Cs2CdSnTeSe3 (P21)

Cs2CdSnTeSe3 was built from Cs2ZnSnTe4 (I-42m; itself a constructed crystal) by replacing 75% of the Te by Se in an ordered pattern, then replacing Zn by Cd, then rearranging the Se and Te atoms into a pattern of space group P1.

Our DFT code relaxed the cell in HSE06, with our DFT code's soft PAW datasets, plane waves to 420 eV, Gaussian smearing of 0.02 eV. A copy was also relaxed with r2SCAN (our DFT code) and the machine-learned potential SevenNet-l3i5.

Computing times, on virtual CPUs of a shared AMD EPYC server
Method | k-points | One run
HSE06 (our DFT code) | 4×3×3 | 3 min on 6 CPUs
r2SCAN (our DFT code) | 4×3×3 | 3.1 min on 2 CPUs
r2SCAN+D3(BJ)-ATM (our DFT code) | 4×3×3 | 52 s on 2 CPUs
r2SCANh (VASP) | 2×2×2 | not given
SevenNet-l3i5 | n/a | under 1 s on 1 CPU
One run is the wall time to compute the 16-atom cell from scratch, at fixed geometry with those k-points, plus any analysis of its bands, orbitals and charges, which differs between methods.

Spin-orbit coupling is left out of the properties listed below, though the crystal holds Te.

data_Cs2CdSnTeSe3
_symmetry_space_group_name_H-M 'P21'
_symmetry_Int_Tables_number 4
_cell_length_a 7.306
_cell_length_b 8.893
_cell_length_c 8.946
_cell_angle_alpha 90
_cell_angle_beta 90.44
_cell_angle_gamma 90
loop_
_atom_site_label
_atom_site_fract_x
_atom_site_fract_y
_atom_site_fract_z
Cd1 0.2568 0.4983 0.2592
Sn1 0.7486 0.4965 0.2555
Se1 0.0156 0.1428 0.8973
Se2 0.4771 0.155 0.5958
Se3 0.5172 0.3458 0.1017
Te1 0.009 0.8261 0.5785
Cs1 0.2487 0.4905 0.7742
Cs2 0.2561 0.9934 0.2372

Band gap (eV): HSE06 gives 2.56, r2SCAN gives 1.98
Formation energy (eV/atom): HSE06 gives −0.902, r2SCAN gives −0.962, SevenNet-l3i5 gives −0.807
Volume per atom (Å³): HSE06 gives 36.33, r2SCAN gives 35.81, SevenNet-l3i5 gives 37.90
Harmonic-mean electron mass (m_e): r2SCAN gives 0.893

In HSE06 the gap is nearly direct in this ordered cell.

At 0 K, SevenNet-l3i5 finds no imaginary vibration in a supercell of 32 atoms. In HSE06 another ordering, of space group Cmc21, lies 2 meV/atom lower.